Relaxed surfaces of CrMn2B3O9 (C2/c)

Miller indices refer to the conventional cell with roughly a = 17.1 Å, b = 4.5 Å, c = 7.0 Å, beta = 102.3°. A slab's termination, or an adsorbate's site, needn't be the most stable one. Unless it was free, the lattice is the bulk crystal's, which may come from another functional.

A (100) slab (6 B, 2 Cr, 4 Mn and 18 O atoms, net moment 10 μB), relaxed in r2SCAN:
30
Lattice="4.5503 0 0 0 7.0876 0 0 0 21.2352" pbc="T T F"
O 0.803 2.056 7.175
O 3.748 5.6 7.175
O 3.232 1.142 7.786
O 1.319 4.686 7.786
B 0.074 1.152 7.875
B 4.477 4.696 7.875
Mn 2.256 2.883 7.956
Mn 2.295 6.427 7.956
O 0.703 0.219 8.701
O 3.847 3.763 8.701
O 1.57 2.619 9.862
O 2.98 6.163 9.862
B 2.253 1.708 10.618
O 3.631 1.708 10.618
Cr 0 3.48 10.618
O 0.919 5.252 10.618
B 2.298 5.252 10.618
Cr 0 7.024 10.618
O 1.57 0.798 11.374
O 2.98 4.342 11.374
O 0.703 3.198 12.534
O 3.847 6.742 12.534
Mn 2.256 0.534 13.279
Mn 2.295 4.077 13.279
B 0.074 2.265 13.36
O 3.232 2.275 13.45
O 1.319 5.819 13.45
B 4.477 5.808 13.36
O 0.803 1.361 14.06
O 3.748 4.905 14.06

A (100) slab with OH added as an adsorbate (12 B, 4 Cr, 1 H, 8 Mn and 37 O atoms, net moment 19 μB), relaxed in r2SCAN with the first 36 atoms held:
62
Lattice="4.5503 7.0876 0 -4.5503 7.0876 0 0 0 21.2352" pbc="T T F"
O 0.803 2.056 5.925
O -0.803 5.6 5.925
O 0.803 9.144 5.925
O -0.803 12.688 5.925
O 1.319 4.686 6.536
O -1.319 8.23 6.536
O 3.232 8.23 6.536
O 1.319 11.774 6.536
B 0.074 1.152 6.625
B -0.074 4.696 6.625
B 0.074 8.24 6.625
B -0.074 11.784 6.625
Mn -2.256 6.427 6.706
Mn 2.295 6.427 6.706
Mn -2.295 9.971 6.706
Mn 2.256 9.971 6.706
O -0.703 3.763 7.451
O -3.847 7.306 7.451
O 0.703 7.306 7.451
O -0.703 10.85 7.451
O 1.57 2.619 8.612
O -1.57 6.163 8.612
O 2.98 6.163 8.612
O 1.57 9.706 8.612
O -0.919 1.708 9.368
Cr 0 3.48 9.368
B -2.253 5.252 9.368
O 0.919 5.252 9.368
B 2.298 5.252 9.368
Cr 0 7.024 9.368
B -2.298 8.796 9.368
O -0.919 8.796 9.368
B 2.253 8.796 9.368
Cr 0 10.568 9.368
O 0.919 12.34 9.368
Cr 0 14.112 9.368
O -1.574 4.335 10.112
O 1.567 7.888 10.122
O -1.571 11.43 10.12
O -2.963 7.905 10.189
O 0.694 3.208 11.254
O -0.717 6.739 11.268
O 3.817 6.749 11.272
O 0.691 10.29 11.261
Mn -2.265 4.08 12.009
Mn 2.274 4.092 12.007
Mn 2.238 7.626 12.031
B 0.052 2.27 12.062
O -3.243 5.839 12.147
B -0.093 5.804 12.099
Mn -2.284 7.626 12.108
O -1.347 9.358 12.094
B 0.053 9.359 12.067
B -0.084 12.907 12.086
O -1.341 2.271 12.156
O 1.304 5.838 12.211
O -0.781 4.834 12.743
O 0.765 1.363 12.762
O 0.774 8.482 12.812
O -0.804 11.985 12.777
O -1.643 7.306 13.725
H -0.786 7.758 13.823

A (100) slab with OH added as an adsorbate (12 B, 4 Cr, 1 H, 8 Mn and 37 O atoms, net moment 19 μB), relaxed in r2SCAN with the first 36 atoms held:
62
Lattice="4.5503 7.0876 0 -4.5503 7.0876 0 0 0 21.2352" pbc="T T F"
O 0.803 2.056 5.925
O -0.803 5.6 5.925
O 0.803 9.144 5.925
O -0.803 12.688 5.925
O 1.319 4.686 6.536
O -1.319 8.23 6.536
O 3.232 8.23 6.536
O 1.319 11.774 6.536
B 0.074 1.152 6.625
B -0.074 4.696 6.625
B 0.074 8.24 6.625
B -0.074 11.784 6.625
Mn -2.256 6.427 6.706
Mn 2.295 6.427 6.706
Mn -2.295 9.971 6.706
Mn 2.256 9.971 6.706
O -0.703 3.763 7.451
O -3.847 7.306 7.451
O 0.703 7.306 7.451
O -0.703 10.85 7.451
O 1.57 2.619 8.612
O -1.57 6.163 8.612
O 2.98 6.163 8.612
O 1.57 9.706 8.612
O -0.919 1.708 9.368
Cr 0 3.48 9.368
B -2.253 5.252 9.368
O 0.919 5.252 9.368
B 2.298 5.252 9.368
Cr 0 7.024 9.368
B -2.298 8.796 9.368
O -0.919 8.796 9.368
B 2.253 8.796 9.368
Cr 0 10.568 9.368
O 0.919 12.34 9.368
Cr 0 14.112 9.368
O -1.575 4.353 10.138
O -2.982 7.893 10.133
O -1.576 11.41 10.095
O 1.584 7.915 10.206
O 0.694 3.227 11.225
O 3.797 6.717 11.179
O -0.724 6.758 11.27
O 0.718 10.293 11.257
Mn 2.326 4.046 11.983
Mn -2.329 4.198 12.004
Mn 2.339 7.608 12.002
O -1.329 2.263 12.086
B 0.066 2.326 12.058
B -0.061 5.841 12.083
O 1.335 5.854 12.148
Mn -2.307 7.639 12.069
B 0.115 9.336 12.082
O -1.277 9.315 12.166
O -3.324 5.972 12.397
B -0.25 13.099 12.395
O -0.787 11.847 12.732
O -0.809 4.93 12.767
O 0.873 8.443 12.772
O 0.831 1.529 12.855
O 3.519 7 13.418
H -0.386 0.649 13.567

A (100) slab (12 B, 4 Cr, 8 Mn and 36 O atoms, net moment 20 μB), relaxed in HSE06+D4 with the first 36 atoms held:
60
Lattice="4.5503 7.0876 0 -4.5503 7.0876 0 0 0 21.2352" pbc="T T F"
O 0.803 2.056 5.925
O -0.803 5.6 5.925
O 0.803 9.144 5.925
O -0.803 12.688 5.925
O 1.319 4.686 6.536
O -1.319 8.23 6.536
O 3.232 8.23 6.536
O 1.319 11.774 6.536
B 0.074 1.152 6.625
B -0.074 4.696 6.625
B 0.074 8.24 6.625
B -0.074 11.784 6.625
Mn -2.256 6.427 6.706
Mn 2.295 6.427 6.706
Mn -2.295 9.971 6.706
Mn 2.256 9.971 6.706
O -0.703 3.763 7.451
O -3.847 7.306 7.451
O 0.703 7.306 7.451
O -0.703 10.85 7.451
O 1.57 2.619 8.612
O -1.57 6.163 8.612
O 2.98 6.163 8.612
O 1.57 9.706 8.612
O -0.919 1.708 9.368
Cr 0 3.48 9.368
B -2.253 5.252 9.368
O 0.919 5.252 9.368
B 2.298 5.252 9.368
Cr 0 7.024 9.368
B -2.298 8.796 9.368
O -0.919 8.796 9.368
B 2.253 8.796 9.368
Cr 0 10.568 9.368
O 0.919 12.34 9.368
Cr 0 14.112 9.368
O -1.569 4.34 10.11
O -2.981 7.884 10.11
O 1.569 7.884 10.11
O -1.569 11.428 10.11
O 0.704 3.194 11.272
O -0.704 6.738 11.272
O 3.847 6.738 11.272
O 0.704 10.281 11.272
Mn -2.256 4.07 12.004
Mn 2.294 4.07 12.004
Mn -2.294 7.614 12.004
Mn 2.256 7.614 12.004
B 0.073 2.255 12.088
B -0.073 5.798 12.088
B 0.073 9.342 12.088
B -0.073 12.886 12.088
O -1.316 2.264 12.178
O -3.234 5.808 12.178
O 1.316 5.808 12.178
O -1.316 9.352 12.178
O 0.81 1.352 12.777
O -0.81 4.896 12.777
O 0.81 8.44 12.777
O -0.81 11.984 12.777

A (100) slab with OH added as an adsorbate (12 B, 4 Cr, 1 H, 8 Mn and 37 O atoms, net moment 19 μB), relaxed in HSE06+D4 with the first 36 atoms held:
62
Lattice="4.5503 7.0876 0 -4.5503 7.0876 0 0 0 21.2352" pbc="T T F"
O 0.803 2.056 5.925
O -0.803 5.6 5.925
O 0.803 9.144 5.925
O -0.803 12.688 5.925
O 1.319 4.686 6.536
O -1.319 8.23 6.536
O 3.232 8.23 6.536
O 1.319 11.774 6.536
B 0.074 1.152 6.625
B -0.074 4.696 6.625
B 0.074 8.24 6.625
B -0.074 11.784 6.625
Mn -2.256 6.427 6.706
Mn 2.295 6.427 6.706
Mn -2.295 9.971 6.706
Mn 2.256 9.971 6.706
O -0.703 3.763 7.451
O -3.847 7.306 7.451
O 0.703 7.306 7.451
O -0.703 10.85 7.451
O 1.57 2.619 8.612
O -1.57 6.163 8.612
O 2.98 6.163 8.612
O 1.57 9.706 8.612
O -0.919 1.708 9.368
Cr 0 3.48 9.368
B -2.253 5.252 9.368
O 0.919 5.252 9.368
B 2.298 5.252 9.368
Cr 0 7.024 9.368
B -2.298 8.796 9.368
O -0.919 8.796 9.368
B 2.253 8.796 9.368
Cr 0 10.568 9.368
O 0.919 12.34 9.368
Cr 0 14.112 9.368
O -1.574 4.332 10.099
O 1.566 7.887 10.111
O -1.571 11.428 10.108
O -2.963 7.902 10.178
O 0.695 3.206 11.245
O -0.719 6.735 11.253
O 3.815 6.748 11.26
O 0.691 10.288 11.251
B 0.051 2.263 12.041
Mn -2.265 4.077 11.985
Mn 2.273 4.09 11.983
Mn 2.237 7.621 12.008
B 0.052 9.348 12.044
O -1.338 2.262 12.14
O -3.245 5.84 12.125
B -0.094 5.798 12.075
Mn -2.285 7.622 12.081
O -1.346 9.344 12.07
B -0.083 12.904 12.064
O 1.3 5.832 12.191
O 0.771 1.355 12.729
O -0.787 4.83 12.711
O -0.809 11.982 12.744
O 0.777 8.473 12.779
O -1.652 7.305 13.692
H -0.801 7.761 13.793
